Relaxed structures: P63/mmc Ti(0001) on P-31m PbSb2O6(10-11)

5 cells of Ti(0001) on 1 of PbSb2O6(10-11), with [1-100] along [1-210]; the film is strained by +4.7% and −3.7% in the plane and −1.1% along its normal. The learned potential PET-MAD placed the film on the substrate, for up to three pairs of terminations. DFT then relaxed up to 6 Å on each side of the interface, with the rest of the substrate held and the rest of the film rigid, and the same atoms of each slab alone.

The interface (36 O, 6 Pb, 12 Sb and 25 Ti atoms), relaxed in r2SCAN+rVV10:
79
Lattice="5.3133 0 0 -2.6566 7.0566 0 0 0 44.8" pbc="T T F"
O 3.779 2.981 6.918
O 4.847 0.245 7.008
Sb -0.001 1.946 7.633
O 1.042 3.649 7.607
Pb 0.26 6.233 7.954
O 1.765 1.343 8.391
Sb 2.71 3.119 8.558
O 3.306 4.975 8.999
O 4.314 2.139 9.31
O 0.995 6.104 10.302
O 1.994 3.312 10.431
Sb 2.663 5.131 10.88
O -1.659 6.834 11.193
Pb 0.033 2.14 11.534
O -1.008 4.439 11.782
Sb 0 6.14 12.063
O 3.297 0.922 12.504
O 1.649 5.163 12.624
O 1.008 2.06 13.828
O -0.641 6.301 13.947
Sb 2.657 1.083 14.389
O 3.664 2.784 14.669
Pb 2.657 5.112 14.97
O 4.305 0.383 15.271
Sb 0 2.084 15.551
O 0.641 3.923 15.993
O 1.649 1.107 16.112
O -1.649 5.061 17.317
O -0.641 2.245 17.436
Sb 0 4.084 17.877
O 1.008 5.785 18.158
Pb 2.657 1.056 18.459
O 1.649 3.383 18.759
Sb 2.657 5.084 19.04
O -2.016 6.923 19.482
O -1.008 4.107 19.601
O 3.664 1.005 20.805
O 2.016 5.245 20.924
Sb 0 0.028 21.366
O 0.986 1.743 21.626
Pb -0.012 4.068 21.985
O -0.986 6.388 22.178
Sb 2.639 1.061 22.519
O 3.303 2.885 22.967
O 4.311 0.041 23.081
O 1.967 1.124 24.344
O 1.213 3.843 24.849
Sb 2.984 2.986 24.992
O -1.425 4.974 25.031
Pb 0.093 0.002 25.25
Sb 0.226 5.076 26.164
O 0.077 1.507 27.744
O 2.775 2.884 27.739
O 2.692 5.761 27.761
Ti 3.741 1.529 28.743
Ti 1.094 2.881 28.675
Ti 3.607 4.346 28.7
Ti 0.939 0.092 28.772
Ti 1.038 5.73 28.817
Ti 4.682 0.09 31.043
Ti 2.018 1.508 31.011
Ti -0.609 2.927 31.005
Ti 2.078 4.317 31.021
Ti -0.648 5.725 31.049
Ti 1.005 0.088 33.322
Ti 3.662 1.499 33.322
Ti 1.005 2.911 33.322
Ti 3.662 4.322 33.322
Ti 1.005 5.733 33.322
Ti 4.749 0.085 35.65
Ti 2.092 1.497 35.65
Ti -0.564 2.908 35.65
Ti 2.092 4.319 35.65
Ti -0.564 5.731 35.65
Ti 1.056 0.082 37.809
Ti 3.713 1.493 37.809
Ti 1.056 2.904 37.809
Ti -1.601 4.316 37.809
Ti 1.056 5.727 37.809

The slab of P-31m PbSb2O6(10-11) alone (36 O, 6 Pb and 12 Sb atoms), relaxed in r2SCAN+rVV10:
54
Lattice="5.3133 0 0 -2.6566 7.0566 0 0 0 33.6" pbc="T T F"
O 3.779 2.981 7.005
O 4.847 0.245 7.095
Sb -0.001 1.946 7.72
O 1.042 3.649 7.693
Pb 0.26 6.233 8.04
O 1.765 1.343 8.478
Sb 2.71 3.119 8.645
O 3.306 4.975 9.085
O 4.314 2.139 9.397
O 0.995 6.104 10.388
O 1.994 3.312 10.517
Sb 2.663 5.131 10.966
O -1.659 6.834 11.279
Pb 0.033 2.14 11.621
O -1.008 4.439 11.869
Sb 0 6.14 12.15
O 3.297 0.922 12.591
O 1.649 5.163 12.71
O 1.008 2.06 13.915
O -0.641 6.301 14.034
Sb 2.657 1.083 14.475
O 3.664 2.784 14.756
Pb 2.657 5.112 15.057
O 4.305 0.383 15.357
Sb 0 2.084 15.638
O 0.641 3.923 16.08
O 1.649 1.107 16.199
O -1.649 5.061 17.403
O -0.641 2.245 17.523
Sb 0 4.084 17.964
O 1.008 5.785 18.245
Pb 2.657 1.056 18.545
O 1.649 3.383 18.846
Sb 2.657 5.084 19.127
O -2.016 6.923 19.568
O -1.008 4.107 19.688
O 3.664 1.005 20.892
O 2.016 5.245 21.011
Sb 0 0.028 21.453
O 1.003 1.729 21.733
Pb -0.037 4.03 21.965
O -0.998 6.392 22.318
Sb 2.649 1.038 22.629
O 3.319 2.856 23.069
O 4.315 0.063 23.205
O 0.998 4.028 24.178
O 2.015 1.201 24.506
Sb 2.605 3.056 24.936
O -1.765 4.83 25.106
Pb 2.391 6.996 25.534
Sb 0.002 4.224 25.849
O 4.273 2.521 25.877
O 0.487 5.925 26.447
O 1.532 3.2 26.568

The strained slab of P63/mmc Ti(0001) alone (25 Ti atoms), relaxed in r2SCAN+rVV10:
25
Lattice="5.3133 0 0 -2.6566 7.0566 0 0 0 22.4" pbc="T T F"
Ti 1.018 0.156 6.725
Ti 3.675 1.568 6.728
Ti 1.02 2.979 6.726
Ti -1.636 4.39 6.724
Ti 1.018 5.801 6.729
Ti 4.688 0.157 8.87
Ti 2.029 1.568 8.87
Ti -0.624 2.981 8.869
Ti 2.032 4.39 8.869
Ti -0.627 5.803 8.869
Ti 0.966 0.148 11.2
Ti 3.622 1.56 11.2
Ti 0.966 2.971 11.2
Ti 3.622 4.382 11.2
Ti 0.966 5.794 11.2
Ti 4.709 0.146 13.529
Ti 2.052 1.557 13.529
Ti -0.604 2.968 13.529
Ti 2.053 4.38 13.529
Ti -0.604 5.791 13.529
Ti 1.016 0.142 15.688
Ti 3.673 1.553 15.688
Ti 1.016 2.965 15.688
Ti -1.64 4.376 15.688
Ti 1.016 5.787 15.688
